Relaxed point defects in CdY2Se4 (Imma)

Each is one defect in a periodic cell, named by the atoms that it adds and removes. Nearby atoms may have rearranged, and its site needn't be the most stable one. Unless it was free, the lattice is the bulk crystal's, which may come from another functional.

One Se vacancy (Cd10Se39Y20), relaxed in r2SCAN+rVV10:
69
Lattice="-8.1807 -8.214 0 16.3614 8.214 -11.1251 -4.0904 -20.5351 5.5625" pbc="T T T"
Se 14.311 6.173 -11.039
Cd 8.164 -0.78 -8.913
Y 6.144 -6.128 -8.382
Se 8.176 -4.081 -8.419
Y 10.32 2.142 -8.405
Se 12.285 -4.131 -8.325
Se 12.252 0.085 -8.333
Se 12.287 4.087 -8.318
Cd 4.104 -16.649 -5.663
Se 6.176 -10.268 -5.682
Se 1.973 -10.231 -5.7
Se 6.192 -2.019 -5.689
Cd 4.131 -12.404 -5.592
Y 8.226 -12.32 -5.606
Se 10.157 -10.249 -5.631
Cd 4.119 -8.254 -5.599
Y 8.182 -8.207 -5.609
Se 1.986 -6.187 -5.569
Cd 4.078 -4.103 -5.565
Y 8.185 -4.109 -5.567
Se 6.185 2.032 -5.568
Se 6.192 -14.375 -5.531
Se 10.186 -6.151 -5.523
Se 6.158 -6.138 -5.525
Y 8.173 0.013 -5.471
Se 4.087 -16.568 -2.873
Se 4.083 -12.262 -2.881
Se 4.092 -8.271 -2.868
Se 4.099 -0.034 -2.857
Se 0.035 -20.476 -2.769
Y 1.95 -18.405 -2.838
Se -0.028 -16.469 -2.766
Se -0.01 -12.246 -2.77
Y -2.078 -10.267 -2.813
Y 2.055 -10.273 -2.826
Y 6.116 -10.282 -2.833
Se -0.003 -8.267 -2.752
Se 0.003 -4.036 -2.796
Se 4.048 -4.007 -2.848
Y 1.98 -1.968 -2.775
Se -2.071 -22.601 -0.103
Se -6.106 -14.358 -0.096
Se 2.068 -14.383 -0.107
Se -2.089 -14.35 -0.112
Se -2.063 -6.161 -0.098
Se -6.055 -6.141 -0.071
Cd -0.002 -4.078 -0.083
Y -4.094 -20.54 -0.015
Cd -0.052 -20.535 -0.022
Se -2.077 -18.461 0.017
Y -4.091 -16.408 -0.043
Cd -0.02 -16.387 -0.016
Y 4.084 -16.42 -0.034
Y -4.113 -12.283 -0.021
Cd 0.008 -12.316 -0.025
Se -2.083 -10.243 0.033
Se 2.072 -10.243 0.014
Y -4.13 -8.192 -0.044
Cd -0.005 -8.212 -0.004
Se -6.114 -10.253 0.087
Se -8.139 -24.537 2.703
Se -8.175 -20.56 2.706
Se -4.089 -20.559 2.715
Se -8.174 -16.312 2.715
Y -2.022 -14.349 2.747
Y -6.07 -22.502 2.781
Se -4.091 -16.325 2.766
Y -6.114 -14.326 2.76
Y -8.152 -24.619 5.501
